Relaxed structures from a DFT study of Si on Co's site at the prismatic ⟨a⟩ edge dislocation in Co (P63/mmc)

They can include metastable forms and reference structures, such as a clean host or a free molecule. Learned potentials proposed many of the starting structures, and made any amorphous part.

The defect in the dipole's cell (Co647Si, net moment 1069.6 μB), relaxed in RPBE with the first 414 atoms held:
648
Lattice="34.2018 0 0 1.196 26.1624 0 0 0 8.156" pbc="T T T"
Co 28.325 1.156 0.001
Co 30.947 1.248 0.001
Co 17.907 1.325 0.001
Co 15.282 1.448 0.001
Co 33.582 1.363 0.001
Co 2.027 1.491 0.001
Co 4.681 1.609 0.001
Co 12.645 1.569 0.001
Co 7.336 1.68 0.001
Co 10.004 1.654 0.001
Co 21.863 3.33 0.001
Co 24.433 3.286 0.001
Co 27.003 3.29 0.001
Co 29.584 3.343 0.001
Co 19.279 3.416 0.001
Co 32.184 3.433 0.001
Co 0.604 3.548 0.001
Co 16.681 3.523 0.001
Co 14.055 3.643 0.001
Co 3.256 3.677 0.001
Co 5.948 3.788 0.001
Co 8.689 3.794 0.001
Co 11.393 3.764 0.001
Co 20.625 5.539 0.001
Co 23.17 5.476 0.001
Co 25.712 5.454 0
Co 28.258 5.478 0
Co 30.814 5.542 0
Co 18.069 5.632 0.001
Co 33.387 5.639 0
Co 15.489 5.74 0.001
Co 1.791 5.756 0
Co 4.462 5.893 0
Co 12.86 5.859 0.001
Co 7.307 5.96 0.001
Co 10.089 5.976 0.001
Co 24.451 7.643 0
Co 26.961 7.641 0
Co 21.945 7.691 0.001
Co 29.471 7.686 0
Co 19.448 7.778 0.001
Co 31.973 7.774 0
Co 16.964 7.889 0.001
Co 34.456 7.896 0.001
Co 14.511 8.026 0.001
Co 2.693 8.055 0.001
Co 12.108 8.194 0.001
Co 5.075 8.252 0.001
Co 7.418 8.374 0.002
Co 9.756 8.363 0.001
Co 33.101 10.05 0.001
Co 1.332 10.203 0.001
Co 15.864 10.191 0.001
Co 13.442 10.341 0.001
Co 3.75 10.373 0.001
Co 6.172 10.517 0.001
Co 11.025 10.488 0.001
Co 8.597 10.565 0.001
Co 34.24 12.359 0.001
Co 2.466 12.515 0.001
Co 14.72 12.501 0.001
Co 4.905 12.645 0.001
Co 12.286 12.629 0.001
Co 7.365 12.718 0.001
Co 9.833 12.71 0.001
Co 1.202 14.665 0.001
Co 3.648 14.791 0.001
Co 13.531 14.785 0.001
Co 6.114 14.875 0.001
Co 8.594 14.902 0.001
Co 11.071 14.87 0.001
Co 2.369 16.935 0.001
Co 4.845 17.024 0.001
Co 12.322 17.026 0.001
Co 7.337 17.072 0.001
Co 9.833 17.072 0.001
Co 1.031 19.062 0.001
Co 3.535 19.158 0.001
Co 6.054 19.223 0.001
Co 8.577 19.248 0.001
Co 11.097 19.229 0.001
Co 13.61 19.169 0.001
Co 2.163 21.256 0.001
Co 4.732 21.344 0.001
Co 14.95 21.284 0.001
Co 7.291 21.399 0.001
Co 9.845 21.406 0.001
Co 12.396 21.365 0.001
Co 34.966 23.315 0.001
Co 3.377 23.429 0.001
Co 5.975 23.517 0.001
Co 11.141 23.542 0.001
Co 13.726 23.47 0.001
Co 8.561 23.56 0.001
Co 17.711 25.425 0.001
Co 33.546 25.354 0.001
Co 1.986 25.481 0.001
Co 15.089 25.548 0.001
Co 4.62 25.599 0.001
Co 12.473 25.646 0.001
Co 7.243 25.683 0.001
Co 9.857 25.705 0.001
Co 29.657 0.562 2.04
Co 16.566 0.744 2.04
Co 32.291 0.679 2.04
Co 0.731 0.806 2.04
Co 3.376 0.924 2.04
Co 13.939 0.867 2.04
Co 6.025 1.021 2.04
Co 8.662 1.047 2.04
Co 11.309 0.97 2.04
Co 23.138 2.623 2.04
Co 25.718 2.604 2.04
Co 28.304 2.644 2.04
Co 20.552 2.698 2.04
Co 30.901 2.732 2.04
Co 17.96 2.802 2.04
Co 33.513 2.845 2.04
Co 15.352 2.922 2.04
Co 1.942 2.969 2.04
Co 12.724 3.042 2.04
Co 4.597 3.087 2.04
Co 10.064 3.137 2.04
Co 7.308 3.195 2.04
Co 21.884 4.802 2.04
Co 24.435 4.759 2.039
Co 26.988 4.764 2.04
Co 29.547 4.817 2.04
Co 19.329 4.884 2.04
Co 32.116 4.905 2.04
Co 0.498 5.011 2.04
Co 16.766 4.986 2.04
Co 3.113 5.12 2.04
Co 14.178 5.092 2.04
Co 5.794 5.2 2.04
Co 8.76 5.176 2.04
Co 11.54 5.184 2.04
Co 23.183 6.936 2.039
Co 25.704 6.915 2.039
Co 28.227 6.94 2.039
Co 20.671 6.998 2.04
Co 30.746 7.003 2.039
Co 18.172 7.089 2.04
Co 33.251 7.098 2.04
Co 1.523 7.213 2.04
Co 15.695 7.195 2.04
Co 3.937 7.349 2.04
Co 13.263 7.314 2.04
Co 10.896 7.438 2.04
Co 6.281 7.463 2.041
Co 8.582 7.479 2.041
Co 31.914 9.225 2.04
Co 17.037 9.339 2.04
Co 34.367 9.346 2.04
Co 2.593 9.495 2.04
Co 14.605 9.47 2.04
Co 12.192 9.616 2.04
Co 5.001 9.655 2.04
Co 9.791 9.741 2.04
Co 7.399 9.761 2.041
Co 33.081 11.494 2.04
Co 1.31 11.644 2.04
Co 15.879 11.634 2.04
Co 3.734 11.798 2.04
Co 13.454 11.774 2.04
Co 6.161 11.919 2.04
Co 11.028 11.897 2.04
Co 8.596 11.958 2.04
Co 34.246 13.8 2.04
Co 14.705 13.942 2.04
Co 2.472 13.952 2.04
Co 4.911 14.076 2.04
Co 7.362 14.142 2.04
Co 9.819 14.136 2.04
Co 12.267 14.062 2.04
Co 1.183 16.109 2.04
Co 3.635 16.233 2.04
Co 13.528 16.227 2.04
Co 6.105 16.314 2.04
Co 8.584 16.34 2.04
Co 11.061 16.309 2.04
Co 2.308 18.386 2.04
Co 4.811 18.475 2.04
Co 7.321 18.523 2.04
Co 9.83 18.522 2.04
Co 12.336 18.475 2.04
Co 35.093 20.521 2.04
Co 3.465 20.619 2.04
Co 13.654 20.628 2.04
Co 6.022 20.685 2.04
Co 8.568 20.71 2.04
Co 11.11 20.689 2.04
Co 33.674 22.612 2.04
Co 2.094 22.727 2.04
Co 4.695 22.818 2.04
Co 12.416 22.836 2.04
Co 14.999 22.752 2.04
Co 7.276 22.873 2.04
Co 9.846 22.879 2.04
Co 32.25 24.669 2.04
Co 16.37 24.843 2.04
Co 34.897 24.797 2.04
Co 3.33 24.912 2.04
Co 5.953 25.005 2.04
Co 8.555 25.049 2.04
Co 11.148 25.03 2.04
Co 13.756 24.95 2.04
Co 28.325 1.156 4.079
Co 30.947 1.248 4.079
Co 17.907 1.325 4.079
Co 15.282 1.448 4.079
Co 33.582 1.363 4.079
Co 2.027 1.491 4.079
Co 4.681 1.609 4.079
Co 12.645 1.569 4.079
Co 7.336 1.68 4.079
Co 10.004 1.654 4.079
Co 21.863 3.33 4.079
Co 24.433 3.286 4.079
Co 27.003 3.29 4.079
Co 29.584 3.343 4.079
Co 19.279 3.416 4.079
Co 32.184 3.433 4.079
Co 0.604 3.548 4.078
Co 16.681 3.523 4.079
Co 14.055 3.643 4.079
Co 3.256 3.677 4.079
Co 5.948 3.788 4.079
Co 8.689 3.794 4.079
Co 11.393 3.764 4.079
Co 20.625 5.539 4.079
Co 23.17 5.476 4.079
Co 25.712 5.454 4.078
Co 28.258 5.478 4.078
Co 30.814 5.542 4.078
Co 18.069 5.632 4.079
Co 33.387 5.639 4.078
Co 15.489 5.74 4.079
Co 1.791 5.756 4.078
Co 4.462 5.893 4.078
Co 12.86 5.859 4.079
Co 7.307 5.96 4.079
Co 10.089 5.976 4.079
Co 24.451 7.643 4.078
Co 26.961 7.641 4.078
Co 21.945 7.691 4.079
Co 29.471 7.686 4.078
Co 19.448 7.778 4.079
Co 31.973 7.774 4.078
Co 16.964 7.889 4.079
Co 34.456 7.897 4.079
Co 14.511 8.026 4.079
Co 2.693 8.055 4.079
Co 12.108 8.194 4.079
Co 5.075 8.252 4.079
Co 7.418 8.374 4.08
Co 9.756 8.363 4.079
Co 33.101 10.05 4.079
Co 1.332 10.203 4.079
Co 15.864 10.191 4.079
Co 13.442 10.341 4.079
Co 3.75 10.373 4.079
Co 6.172 10.517 4.079
Co 11.025 10.488 4.079
Co 8.597 10.565 4.079
Co 34.24 12.359 4.079
Co 2.466 12.515 4.079
Co 14.72 12.501 4.079
Co 4.905 12.645 4.079
Co 12.286 12.629 4.079
Co 7.365 12.718 4.079
Co 9.833 12.71 4.079
Co 1.202 14.665 4.079
Co 3.648 14.791 4.079
Co 13.531 14.785 4.079
Co 6.114 14.875 4.079
Co 8.594 14.902 4.079
Co 11.071 14.87 4.079
Co 2.369 16.935 4.079
Co 4.845 17.024 4.079
Co 12.322 17.026 4.079
Co 7.337 17.072 4.079
Co 9.833 17.072 4.079
Co 1.031 19.062 4.079
Co 3.535 19.158 4.079
Co 6.054 19.223 4.079
Co 8.577 19.248 4.079
Co 11.097 19.229 4.079
Co 13.61 19.169 4.079
Co 2.163 21.256 4.079
Co 4.732 21.344 4.079
Co 14.95 21.284 4.079
Co 7.291 21.399 4.079
Co 9.845 21.406 4.079
Co 12.396 21.365 4.079
Co 34.966 23.315 4.079
Co 3.377 23.429 4.079
Co 5.975 23.517 4.079
Co 11.141 23.542 4.079
Co 13.726 23.47 4.079
Co 8.561 23.56 4.079
Co 17.711 25.425 4.079
Co 33.546 25.354 4.079
Co 1.986 25.481 4.079
Co 15.089 25.548 4.079
Co 4.62 25.599 4.079
Co 12.473 25.646 4.079
Co 7.243 25.683 4.079
Co 9.857 25.705 4.079
Co 29.657 0.562 6.118
Co 16.566 0.744 6.118
Co 32.291 0.679 6.118
Co 0.731 0.806 6.118
Co 3.376 0.924 6.118
Co 13.939 0.867 6.118
Co 6.025 1.021 6.118
Co 8.662 1.047 6.118
Co 11.309 0.97 6.118
Co 23.138 2.623 6.118
Co 25.718 2.604 6.118
Co 28.304 2.644 6.118
Co 20.552 2.698 6.118
Co 30.901 2.732 6.118
Co 17.96 2.802 6.118
Co 33.513 2.845 6.118
Co 15.352 2.922 6.118
Co 1.942 2.969 6.118
Co 12.724 3.042 6.118
Co 4.597 3.087 6.118
Co 10.064 3.137 6.118
Co 7.308 3.195 6.118
Co 21.884 4.802 6.118
Co 24.435 4.759 6.117
Co 26.988 4.764 6.118
Co 29.547 4.817 6.118
Co 19.329 4.884 6.118
Co 32.116 4.905 6.118
Co 0.498 5.011 6.118
Co 16.766 4.986 6.118
Co 3.113 5.12 6.118
Co 14.178 5.092 6.118
Co 5.794 5.2 6.118
Co 8.76 5.176 6.118
Co 11.54 5.184 6.118
Co 23.183 6.936 6.117
Co 25.704 6.915 6.117
Co 28.227 6.94 6.117
Co 20.671 6.998 6.118
Co 30.746 7.003 6.117
Co 18.172 7.089 6.118
Co 33.251 7.098 6.118
Co 1.523 7.213 6.118
Co 15.695 7.195 6.118
Co 3.937 7.349 6.118
Co 13.263 7.314 6.118
Co 10.896 7.438 6.118
Co 6.281 7.463 6.119
Co 8.582 7.479 6.119
Co 31.914 9.225 6.118
Co 17.037 9.339 6.118
Co 34.367 9.346 6.118
Co 2.593 9.495 6.118
Co 14.605 9.47 6.118
Co 12.192 9.616 6.118
Co 5.001 9.655 6.118
Co 9.791 9.741 6.118
Co 7.399 9.761 6.119
Co 33.081 11.494 6.118
Co 1.31 11.644 6.118
Co 15.879 11.634 6.118
Co 3.734 11.798 6.118
Co 13.454 11.774 6.118
Co 6.161 11.919 6.118
Co 11.028 11.897 6.118
Co 8.596 11.958 6.118
Co 34.246 13.8 6.118
Co 14.705 13.942 6.118
Co 2.472 13.952 6.118
Co 4.911 14.076 6.118
Co 7.362 14.142 6.118
Co 9.819 14.136 6.118
Co 12.267 14.062 6.118
Co 1.183 16.109 6.118
Co 3.635 16.233 6.118
Co 13.528 16.227 6.118
Co 6.105 16.314 6.118
Co 8.584 16.34 6.118
Co 11.061 16.309 6.118
Co 2.308 18.386 6.118
Co 4.811 18.475 6.118
Co 7.321 18.523 6.118
Co 9.83 18.522 6.118
Co 12.336 18.475 6.118
Co 35.093 20.521 6.118
Co 3.465 20.619 6.118
Co 13.654 20.628 6.118
Co 6.022 20.685 6.118
Co 8.568 20.71 6.118
Co 11.11 20.689 6.118
Co 33.674 22.612 6.118
Co 2.094 22.727 6.118
Co 4.695 22.818 6.118
Co 12.416 22.836 6.118
Co 14.999 22.752 6.118
Co 7.276 22.873 6.118
Co 9.846 22.879 6.118
Co 32.25 24.669 6.118
Co 16.37 24.843 6.118
Co 34.897 24.797 6.118
Co 3.33 24.912 6.118
Co 5.953 25.005 6.118
Co 8.555 25.049 6.118
Co 11.148 25.03 6.118
Co 13.756 24.95 6.118
Co 23.13 1.137 0.001
Co 25.723 1.115 0.001
Co 20.522 1.217 0.002
Co 25.699 9.824 0.001
Co 28.178 9.849 0
Co 20.754 9.94 0.001
Co 23.221 9.856 0.001
Co 30.648 9.929 0.001
Co 18.301 10.056 0.001
Co 26.922 12.022 0.002
Co 22.014 12.105 0.002
Co 29.373 12.087 0.001
Co 19.577 12.226 0.001
Co 31.811 12.208 0.001
Co 17.148 12.364 0.001
Co 25.688 14.202 0.003
Co 28.122 14.246 0
Co 23.254 14.263 0.002
Co 20.827 14.394 0.001
Co 30.55 14.364 0.001
Co 18.403 14.536 0.001
Co 32.974 14.517 0.001
Co 15.973 14.669 0.001
Co 29.281 16.508 0.001
Co 19.678 16.701 0
Co 31.689 16.665 0.002
Co 17.247 16.83 0.002
Co 34.118 16.814 0.001
Co 14.794 16.941 0.001
Co 25.692 18.693 0.023
Co 27.995 18.7 0.004
Co 30.34 18.81 0.003
Co 21.026 18.855 0.004
Co 32.756 18.946 0.002
Co 18.59 18.973 0.003
Co 16.111 19.08 0.002
Co 22.748 20.974 0.004
Co 31.164 21.04 0.001
Co 20.104 21.075 0.002
Co 33.78 21.148 0.001
Co 17.515 21.182 0.001
Co 24.217 23.031 0
Co 26.971 22.974 0.003
Co 21.562 23.121 0.003
Co 29.679 23.075 0.001
Co 18.929 23.245 0.002
Co 32.335 23.191 0.001
Co 16.32 23.366 0.001
Co 25.616 25.12 0.001
Co 28.253 25.143 0.002
Co 22.969 25.198 0.001
Co 30.901 25.237 0.001
Co 20.341 25.299 0.002
Co 21.806 0.518 2.04
Co 24.42 0.459 2.04
Co 27.034 0.479 2.04
Co 19.19 0.618 2.04
Co 21.959 9.14 2.04
Co 24.448 9.093 2.039
Co 26.945 9.091 2.039
Co 29.437 9.139 2.039
Co 19.488 9.228 2.04
Co 23.211 11.298 2.04
Co 25.689 11.264 2.039
Co 28.169 11.29 2.039
Co 20.751 11.383 2.04
Co 30.635 11.372 2.04
Co 18.309 11.502 2.04
Co 24.449 13.446 2.039
Co 22 13.548 2.04
Co 26.913 13.455 2.039
Co 29.374 13.521 2.04
Co 31.816 13.648 2.04
Co 19.564 13.67 2.04
Co 17.136 13.807 2.04
Co 25.682 15.602 2.039
Co 23.252 15.676 2.04
Co 28.102 15.657 2.039
Co 20.843 15.835 2.04
Co 30.526 15.791 2.04
Co 18.421 15.981 2.04
Co 32.948 15.958 2.04
Co 15.983 16.114 2.04
Si 24.506 17.754 2.039
Co 26.815 17.793 2.038
Co 29.178 17.913 2.04
Co 22.201 17.972 2.04
Co 19.79 18.147 2.04
Co 31.576 18.105 2.04
Co 17.323 18.28 2.04
Co 34.023 18.263 2.04
Co 14.836 18.391 2.04
Co 24.218 20.14 2.04
Co 26.998 20.216 2.042
Co 21.425 20.309 2.04
Co 29.814 20.269 2.041
Co 18.791 20.429 2.04
Co 32.485 20.404 2.04
Co 16.212 20.537 2.04
Co 22.904 22.38 2.04
Co 25.586 22.356 2.041
Co 28.33 22.38 2.041
Co 20.228 22.524 2.04
Co 31.02 22.484 2.04
Co 17.599 22.646 2.04
Co 24.274 24.508 2.04
Co 26.937 24.484 2.04
Co 21.638 24.592 2.04
Co 29.597 24.555 2.04
Co 18.997 24.72 2.04
Co 23.13 1.137 4.079
Co 25.723 1.115 4.079
Co 20.522 1.217 4.079
Co 25.699 9.824 4.078
Co 28.178 9.849 4.078
Co 20.754 9.94 4.079
Co 23.221 9.856 4.078
Co 30.648 9.929 4.079
Co 18.301 10.056 4.079
Co 24.464 12.025 4.08
Co 26.922 12.022 4.077
Co 22.014 12.105 4.078
Co 29.373 12.087 4.078
Co 19.577 12.227 4.079
Co 31.811 12.208 4.079
Co 17.148 12.364 4.079
Co 25.688 14.202 4.076
Co 28.122 14.246 4.079
Co 23.254 14.263 4.078
Co 20.828 14.394 4.079
Co 30.55 14.364 4.079
Co 18.403 14.536 4.079
Co 32.974 14.517 4.079
Co 15.973 14.669 4.079
Co 24.494 16.409 4.111
Co 26.886 16.401 4.083
Co 22.088 16.546 4.082
Co 29.281 16.508 4.078
Co 19.679 16.701 4.08
Co 31.689 16.665 4.079
Co 17.247 16.83 4.079
Co 34.117 16.814 4.079
Co 14.794 16.941 4.079
Co 23.391 18.713 4.092
Co 25.693 18.692 4.052
Co 27.995 18.7 4.074
Co 30.34 18.811 4.077
Co 21.026 18.855 4.077
Co 32.756 18.946 4.078
Co 18.59 18.973 4.078
Co 16.111 19.08 4.079
Co 22.748 20.974 4.077
Co 25.521 20.998 4.086
Co 28.482 20.965 4.083
Co 31.164 21.04 4.08
Co 20.104 21.075 4.079
Co 33.78 21.148 4.079
Co 17.515 21.182 4.079
Co 24.216 23.032 4.081
Co 26.97 22.974 4.078
Co 21.562 23.121 4.078
Co 29.68 23.075 4.08
Co 18.929 23.245 4.079
Co 32.335 23.191 4.079
Co 16.32 23.366 4.079
Co 25.616 25.12 4.079
Co 28.253 25.143 4.079
Co 22.969 25.198 4.079
Co 30.901 25.237 4.079
Co 20.341 25.299 4.079
Co 21.804 0.521 6.118
Co 24.421 0.46 6.118
Co 27.035 0.48 6.118
Co 19.189 0.619 6.118
Co 21.959 9.14 6.118
Co 24.448 9.093 6.117
Co 26.945 9.091 6.117
Co 29.438 9.138 6.117
Co 19.488 9.228 6.118
Co 23.211 11.295 6.117
Co 25.69 11.262 6.117
Co 28.17 11.288 6.117
Co 20.751 11.382 6.118
Co 30.635 11.37 6.118
Co 18.309 11.501 6.118
Co 26.918 13.444 6.117
Co 21.996 13.538 6.118
Co 24.449 13.453 6.117
Co 29.377 13.518 6.118
Co 31.818 13.646 6.118
Co 19.562 13.668 6.118
Co 17.135 13.807 6.118
Co 25.687 15.594 6.117
Co 28.111 15.647 6.117
Co 23.257 15.676 6.118
Co 20.842 15.83 6.118
Co 30.532 15.788 6.118
Co 18.419 15.98 6.118
Co 32.95 15.957 6.118
Co 15.982 16.113 6.118
Co 24.533 17.801 6.117
Co 26.861 17.793 6.117
Co 29.205 17.908 6.118
Co 22.175 17.98 6.119
Co 19.775 18.147 6.118
Co 31.586 18.106 6.118
Co 17.319 18.281 6.118
Co 34.026 18.264 6.118
Co 14.835 18.391 6.118
Co 24.18 20.192 6.119
Co 26.945 20.194 6.119
Co 21.415 20.313 6.118
Co 29.812 20.266 6.119
Co 18.789 20.43 6.118
Co 32.486 20.404 6.118
Co 16.211 20.537 6.118
Co 22.886 22.4 6.118
Co 25.588 22.376 6.119
Co 28.324 22.372 6.119
Co 20.224 22.527 6.118
Co 31.019 22.483 6.118
Co 17.598 22.647 6.118
Co 24.272 24.513 6.118
Co 26.941 24.486 6.118
Co 21.633 24.597 6.118
Co 29.595 24.552 6.118
Co 18.995 24.722 6.118
Co 24.494 16.409 8.124
Co 23.391 18.712 8.145
Co 24.464 12.025 8.155
Co 26.885 16.402 8.151
Co 22.088 16.546 8.154
Co 25.523 20.999 8.152
Co 28.481 20.964 8.154
